Relaxed structures from a DFT study of interstitial O in In2O3 (Ia-3)

They can include metastable forms, forms that only their symmetry keeps from distorting, and reference structures, such as a clean host or a free molecule. Many lattices were held, and may come from another functional. Learned potentials proposed many of the starting structures, and made any amorphous part.

A supercell with the defect (32 In and 49 O atoms, charge +1, net moment 1 μB), relaxed in r2SCAN:
81
Lattice="0 10.157 0 0 0 -10.157 -10.157 0 0" pbc="T T T"
In -7.603 2.898 -10.156
In -10.143 0.153 -9.991
In -7.393 7.846 -9.917
O -6.509 1.345 -9.188
O -3.64 3.741 -9.188
O -1.398 8.849 -9.187
O -8.7 6.379 -9.124
O -1.017 1.492 -8.767
O -9.189 3.631 -8.827
O -1.331 6.065 -8.764
O -4.104 6.514 -8.819
O -8.759 9.171 -8.78
O -3.739 0.975 -8.735
O -6.404 4.111 -8.73
O -5.943 8.786 -8.742
In -5.071 2.546 -7.959
In -10.151 7.616 -7.96
In -7.254 0.021 -7.596
In -2.213 0.008 -7.6
In -7.952 5.048 -7.597
In -2.877 5.087 -7.63
In -10.155 2.551 -7.253
In -5.054 7.601 -7.233
O -8.818 0.954 -6.508
O -1.347 4.107 -6.525
O -6.42 6.047 -6.499
O -3.741 9.196 -6.494
O -6.037 1.433 -6.412
O -4.108 3.66 -6.422
O -9.198 6.509 -6.407
O -0.961 8.733 -6.423
O -8.725 3.72 -6.055
O -1.418 1.338 -6.035
O -3.66 6.412 -6.049
O -6.511 8.82 -6.027
In -5.066 0.006 -5.075
In 0.001 0.002 -5.077
In -7.602 2.203 -5.089
In -2.548 2.879 -5.088
In -0.008 5.036 -5.115
In -5.082 5.074 -5.077
In -7.616 7.268 -5.078
In -2.574 7.97 -5.1
O -1.507 6.349 -4.194
O -3.64 1.336 -4.105
O -6.505 3.74 -4.114
O -8.735 8.802 -4.04
O -6.387 0.984 -3.659
O -9.173 1.429 -3.744
O -0.972 3.636 -3.747
O -3.743 4.11 -3.659
O -8.827 5.99 -3.713
O -6.061 6.5 -3.723
O -4.128 8.734 -3.726
O -1.372 9.171 -3.696
In -0.098 7.506 -3.112
In -5.062 2.556 -2.891
In -7.909 0.067 -2.576
In -7.278 5.078 -2.542
In -2.208 5.051 -2.541
In -2.871 10.155 -2.532
In -0.006 2.54 -2.2
In -5.087 7.617 -2.193
O -9.617 8.963 -1.472
O -1.327 0.969 -1.397
O -4.111 1.429 -1.351
O -8.813 4.109 -1.426
O -3.715 6.056 -1.429
O -0.971 6.518 -1.401
O -6.528 9.163 -1.367
O -6.042 3.649 -1.347
O -8.949 7.794 -1.28
O -8.717 1.323 -0.972
O -1.418 3.743 -0.969
O -3.687 8.826 -0.964
O -6.446 6.389 -0.944
In -5.084 0.036 -0.013
In -2.555 2.208 -0.013
In -10.147 5.084 -0.008
In -5.038 5.054 -0.007
In -2.532 7.299 -0.009

A supercell with the defect (32 In and 49 O atoms, charge +1, net moment 1 μB), relaxed in HSE06:
81
Lattice="0 10.157 0 0 0 -10.157 -10.157 0 0" pbc="T T T"
In -7.602 2.891 -10.156
In -10.144 0.161 -9.982
In -7.375 7.848 -9.905
O -6.505 1.344 -9.179
O -3.64 3.745 -9.182
O -1.396 8.85 -9.177
O -8.699 6.387 -9.132
O -1.017 1.494 -8.765
O -9.18 3.634 -8.832
O -1.326 6.069 -8.772
O -4.095 6.516 -8.819
O -8.756 9.172 -8.782
O -3.736 0.986 -8.731
O -6.403 4.105 -8.73
O -5.94 8.793 -8.733
In -5.07 2.55 -7.954
In -10.151 7.616 -7.96
In -7.255 0.025 -7.591
In -2.213 0.008 -7.597
In -7.949 5.055 -7.605
In -2.874 5.09 -7.632
In -10.152 2.554 -7.256
In -5.052 7.601 -7.23
O -8.818 0.961 -6.502
O -1.345 4.101 -6.53
O -6.421 6.055 -6.497
O -3.742 9.194 -6.49
O -6.041 1.434 -6.411
O -4.1 3.663 -6.42
O -9.19 6.512 -6.41
O -0.962 8.736 -6.422
O -8.723 3.724 -6.067
O -3.666 6.413 -6.055
O -1.415 1.338 -6.039
O -6.516 8.824 -6.024
In -5.063 0.008 -5.074
In 0 0.003 -5.073
In -7.6 2.211 -5.091
In -2.547 2.876 -5.089
In -0.009 5.032 -5.122
In -5.084 5.074 -5.077
In -7.619 7.271 -5.072
In -2.578 7.97 -5.104
O -1.51 6.343 -4.211
O -3.636 1.335 -4.097
O -6.505 3.743 -4.107
O -8.743 8.804 -4.006
O -0.978 3.633 -3.75
O -6.378 0.999 -3.666
O -9.161 1.429 -3.743
O -3.745 4.104 -3.662
O -8.833 5.991 -3.718
O -6.071 6.498 -3.72
O -4.126 8.735 -3.725
O -1.375 9.164 -3.704
In -0.118 7.487 -3.121
In -5.058 2.559 -2.885
In -7.884 0.079 -2.582
In -2.213 5.049 -2.541
In -7.281 5.075 -2.54
In -2.87 10.154 -2.53
In -0.009 2.533 -2.204
In -5.085 7.614 -2.192
O -1.326 0.971 -1.39
O -8.812 4.091 -1.429
O -3.724 6.058 -1.429
O -0.982 6.496 -1.416
O -9.696 8.876 -1.427
O -6.518 9.169 -1.36
O -4.103 1.43 -1.346
O -6.049 3.648 -1.344
O -8.909 7.836 -1.29
O -8.715 1.296 -0.979
O -1.417 3.736 -0.977
O -3.685 8.826 -0.97
O -6.445 6.393 -0.944
In -5.075 0.039 -0.008
In -2.554 2.212 -0.01
In -10.147 5.081 -0.018
In -5.038 5.056 -0.006
In -2.527 7.295 -0.018

A supercell with the defect (32 In and 49 O atoms, charge +1, net moment 1 μB), relaxed in PBEsol:
81
Lattice="0 10.157 0 0 0 -10.157 -10.157 0 0" pbc="T T T"
In -7.602 2.901 -10.153
In -10.144 0.152 -9.995
In -7.413 7.853 -9.936
O -6.508 1.345 -9.182
O -3.64 3.741 -9.184
O -1.398 8.849 -9.181
O -8.698 6.377 -9.121
O -1.02 1.493 -8.769
O -9.185 3.633 -8.825
O -1.33 6.067 -8.767
O -4.098 6.512 -8.818
O -8.764 9.172 -8.776
O -3.739 0.978 -8.738
O -6.402 4.108 -8.73
O -5.952 8.782 -8.75
In -5.069 2.544 -7.957
In -10.148 7.617 -7.961
In -7.254 0.018 -7.595
In -2.212 0.007 -7.601
In -7.951 5.048 -7.596
In -2.874 5.088 -7.629
In -10.151 2.549 -7.254
In -5.056 7.6 -7.236
O -8.816 0.957 -6.504
O -1.346 4.101 -6.524
O -6.418 6.045 -6.497
O -3.742 9.194 -6.494
O -6.037 1.429 -6.41
O -4.103 3.661 -6.422
O -9.196 6.505 -6.409
O -0.964 8.734 -6.424
O -8.723 3.718 -6.056
O -3.66 6.411 -6.051
O -1.416 1.337 -6.038
O -6.506 8.816 -6.032
In -10.156 0 -5.078
In -5.067 0.003 -5.073
In -7.603 2.199 -5.086
In -2.547 2.876 -5.088
In -0.007 5.035 -5.116
In -5.081 5.071 -5.077
In -7.614 7.264 -5.081
In -2.572 7.97 -5.101
O -1.503 6.347 -4.193
O -3.643 1.335 -4.101
O -6.501 3.736 -4.109
O -8.733 8.8 -4.054
O -6.392 0.982 -3.658
O -9.174 1.427 -3.743
O -0.975 3.637 -3.746
O -3.742 4.105 -3.661
O -8.821 5.986 -3.717
O -6.06 6.497 -3.724
O -4.123 8.736 -3.725
O -1.37 9.166 -3.697
In -0.086 7.507 -3.113
In -5.064 2.552 -2.889
In -7.92 0.061 -2.574
In -7.273 5.078 -2.54
In -2.208 5.05 -2.545
In -2.87 10.155 -2.531
In -0.004 2.543 -2.198
In -5.088 7.621 -2.193
O -9.604 9.008 -1.49
O -1.331 0.979 -1.397
O -4.11 1.426 -1.35
O -8.812 4.115 -1.422
O -3.71 6.061 -1.427
O -0.978 6.521 -1.399
O -6.529 9.161 -1.368
O -6.041 3.653 -1.345
O -9.003 7.791 -1.263
O -8.717 1.337 -0.972
O -1.416 3.748 -0.972
O -3.69 8.826 -0.968
O -6.439 6.392 -0.948
In -5.087 0.035 -0.013
In -2.556 2.21 -0.014
In -10.145 5.086 -0.005
In -5.037 5.056 -0.004
In -2.533 7.304 -0.005

A supercell with the defect (32 In and 49 O atoms, charge +1, net moment 1 μB), relaxed in RPBE:
81
Lattice="0 10.157 0 0 0 -10.157 -10.157 0 0" pbc="T T T"
In -7.601 2.905 -10.155
In -10.133 0.156 -9.989
In -7.399 7.853 -9.921
O -6.52 1.343 -9.186
O -3.627 3.747 -9.188
O -1.403 8.856 -9.188
O -8.689 6.37 -9.124
O -1.019 1.505 -8.772
O -9.191 3.622 -8.831
O -1.326 6.065 -8.758
O -4.104 6.526 -8.826
O -8.76 9.171 -8.766
O -3.745 0.975 -8.729
O -6.395 4.116 -8.721
O -5.932 8.787 -8.747
In -5.069 2.545 -7.959
In -10.148 7.617 -7.963
In -7.249 0.02 -7.592
In -2.211 0.007 -7.603
In -7.953 5.044 -7.595
In -2.877 5.091 -7.631
In -10.151 2.549 -7.25
In -5.055 7.6 -7.231
O -8.823 0.95 -6.517
O -1.342 4.106 -6.537
O -6.415 6.043 -6.508
O -3.747 9.2 -6.504
O -6.031 1.442 -6.403
O -4.109 3.653 -6.418
O -9.202 6.513 -6.403
O -0.959 8.722 -6.419
O -1.426 1.331 -6.033
O -8.714 3.721 -6.049
O -3.651 6.406 -6.048
O -6.518 8.823 -6.024
In -10.155 0 -5.079
In -5.066 0.004 -5.072
In -7.602 2.195 -5.082
In -2.549 2.878 -5.091
In -0.01 5.033 -5.116
In -5.083 5.074 -5.077
In -7.617 7.263 -5.081
In -2.573 7.974 -5.102
O -1.52 6.339 -4.201
O -3.631 1.33 -4.105
O -6.514 3.742 -4.113
O -8.725 8.804 -4.057
O -0.972 3.624 -3.752
O -9.178 1.435 -3.747
O -3.749 4.111 -3.652
O -8.83 5.979 -3.708
O -6.057 6.51 -3.729
O -4.128 8.726 -3.73
O -1.367 9.174 -3.691
O -6.385 0.974 -3.643
In -0.094 7.507 -3.119
In -5.065 2.554 -2.893
In -7.923 0.054 -2.57
In -2.207 5.048 -2.544
In -7.274 5.081 -2.539
In -2.868 10.156 -2.529
In -0.004 2.54 -2.197
In -5.091 7.624 -2.192
O -9.619 8.977 -1.484
O -1.321 0.969 -1.403
O -8.819 4.116 -1.433
O -3.717 6.06 -1.44
O -0.98 6.528 -1.398
O -6.523 9.162 -1.37
O -4.112 1.441 -1.348
O -6.037 3.642 -1.341
O -8.979 7.763 -1.267
O -8.702 1.327 -0.968
O -1.426 3.751 -0.967
O -3.679 8.835 -0.964
O -6.45 6.385 -0.944
In -5.088 0.043 -0.019
In -2.554 2.207 -0.015
In -10.146 5.087 -0.007
In -5.034 5.055 -0.007
In -2.533 7.306 -0.006
